Relaxed structures: I4/mmm Hf3Te2(001) on Fm-3m HfC(100)

4 cells of Hf3Te2(001) on 5 of HfC(100), with [100] along [01-3]; the film is strained by −0.5% and −0.5% in the plane and +0.4% along its normal. The learned potential PET-MAD placed the film on the substrate, for up to three pairs of terminations. DFT then relaxed up to 6 Å on each side of the interface, with the rest of the substrate held and the rest of the film rigid, and the same atoms of each slab alone.

The interface (25 C, 49 Hf and 16 Te atoms), relaxed in r2SCAN+rVV10:
90
Lattice="3.2753 6.5507 0 -6.5507 3.2753 0 0 0 40.96" pbc="T T F"
C -1.639 1.635 6.71
C -4.915 4.91 6.71
C -1.639 4.91 6.71
C 1.636 4.91 6.71
C -1.639 8.185 6.71
Hf -0.001 0 6.791
Hf -3.276 3.275 6.791
Hf -0.001 3.275 6.791
Hf -3.276 6.551 6.791
Hf -0.001 6.551 6.791
Hf -1.637 1.639 9.049
C -3.277 3.273 8.994
C -0.002 3.273 8.994
Hf -4.913 4.914 9.049
Hf -1.637 4.914 9.049
Hf 1.638 4.914 9.049
C -3.277 6.548 8.994
C -0.002 6.548 8.994
C 3.273 6.548 8.994
Hf -1.637 8.189 9.049
Hf 0 0 11.326
C -1.638 1.638 11.326
Hf -3.275 3.275 11.326
Hf 0 3.275 11.326
C -4.913 4.913 11.326
C -1.638 4.913 11.326
C 1.638 4.913 11.326
Hf -3.275 6.551 11.326
Hf 0 6.551 11.326
C -1.638 8.188 11.326
Hf -1.637 1.638 13.64
Hf -4.916 4.91 13.63
Hf -1.635 4.91 13.63
Hf 1.635 4.916 13.631
C -3.275 6.551 13.648
Hf -1.635 8.191 13.63
C -3.273 3.275 13.651
C 0 3.273 13.651
C 0 6.553 13.65
C 3.273 6.55 13.65
C -1.637 1.638 15.936
Hf -3.272 3.283 15.896
Hf 0.008 3.273 15.897
C -4.902 4.904 15.915
C -1.629 4.924 15.915
C 1.629 4.903 15.915
Hf -3.275 6.55 15.863
Hf -0.008 6.554 15.897
C -1.648 8.196 15.915
Hf -3.278 9.818 15.897
Te 0.858 2.491 19.117
Te -2.44 4.121 19.118
Te 2.502 5.744 19.116
Te -0.795 7.375 19.117
Hf -1.606 1.657 20.474
Hf -4.882 3.295 20.47
Hf 0.031 4.933 20.469
Hf -3.244 6.57 20.476
Hf 0.843 2.485 22.165
Hf -2.432 4.107 22.166
Hf 2.496 5.758 22.165
Hf -0.781 7.382 22.165
Hf -1.606 1.658 23.873
Hf -4.882 3.295 23.873
Hf 0.031 4.933 23.873
Hf -3.244 6.571 23.873
Te 0.85 2.476 25.193
Te -2.425 4.114 25.193
Te 2.488 5.752 25.193
Te -0.787 7.389 25.193
Te -1.606 1.658 28.29
Te -4.882 3.295 28.29
Te 0.031 4.933 28.29
Te -3.244 6.571 28.29
Hf 0.85 2.476 29.611
Hf -2.425 4.114 29.611
Hf 2.488 5.752 29.611
Hf -0.787 7.389 29.611
Hf -1.605 1.656 31.317
Hf -4.88 3.293 31.317
Hf 0.033 4.931 31.317
Hf -3.242 6.569 31.317
Hf 0.85 2.474 33.006
Hf -2.425 4.111 33.006
Hf 2.488 5.749 33.006
Hf -0.788 7.386 33.006
Te -1.605 1.654 34.334
Te -4.88 3.292 34.334
Te 0.033 4.93 34.334
Te -3.242 6.567 34.334

The strained slab of I4/mmm Hf3Te2(001) alone (24 Hf and 16 Te atoms), relaxed in r2SCAN+rVV10:
40
Lattice="3.2753 6.5507 0 -6.5507 3.2753 0 0 0 28.8" pbc="T T F"
Te 0.853 2.48 6.787
Te -2.422 4.118 6.787
Te 2.491 5.756 6.787
Te -0.784 7.393 6.787
Hf -1.603 1.661 8.135
Hf -4.878 3.299 8.135
Hf 0.035 4.937 8.135
Hf -3.241 6.574 8.135
Hf 0.854 2.48 9.823
Hf -2.422 4.118 9.823
Hf 2.492 5.756 9.823
Hf -0.784 7.393 9.823
Hf -1.603 1.662 11.531
Hf -4.879 3.3 11.531
Hf 0.035 4.937 11.531
Hf -3.241 6.575 11.531
Te 0.853 2.481 12.852
Te -2.422 4.119 12.852
Te 2.491 5.756 12.852
Te -0.784 7.394 12.852
Te -1.603 1.662 15.949
Te -4.879 3.3 15.949
Te 0.035 4.937 15.949
Te -3.241 6.575 15.949
Hf 0.853 2.481 17.269
Hf -2.422 4.119 17.269
Hf 2.491 5.756 17.269
Hf -0.784 7.394 17.269
Hf -1.602 1.66 18.976
Hf -4.877 3.298 18.976
Hf 0.036 4.936 18.976
Hf -3.239 6.573 18.976
Hf 0.853 2.478 20.664
Hf -2.422 4.116 20.664
Hf 2.491 5.753 20.664
Hf -0.785 7.391 20.664
Te -1.601 1.659 21.992
Te -4.877 3.296 21.992
Te 0.036 4.934 21.992
Te -3.239 6.572 21.992
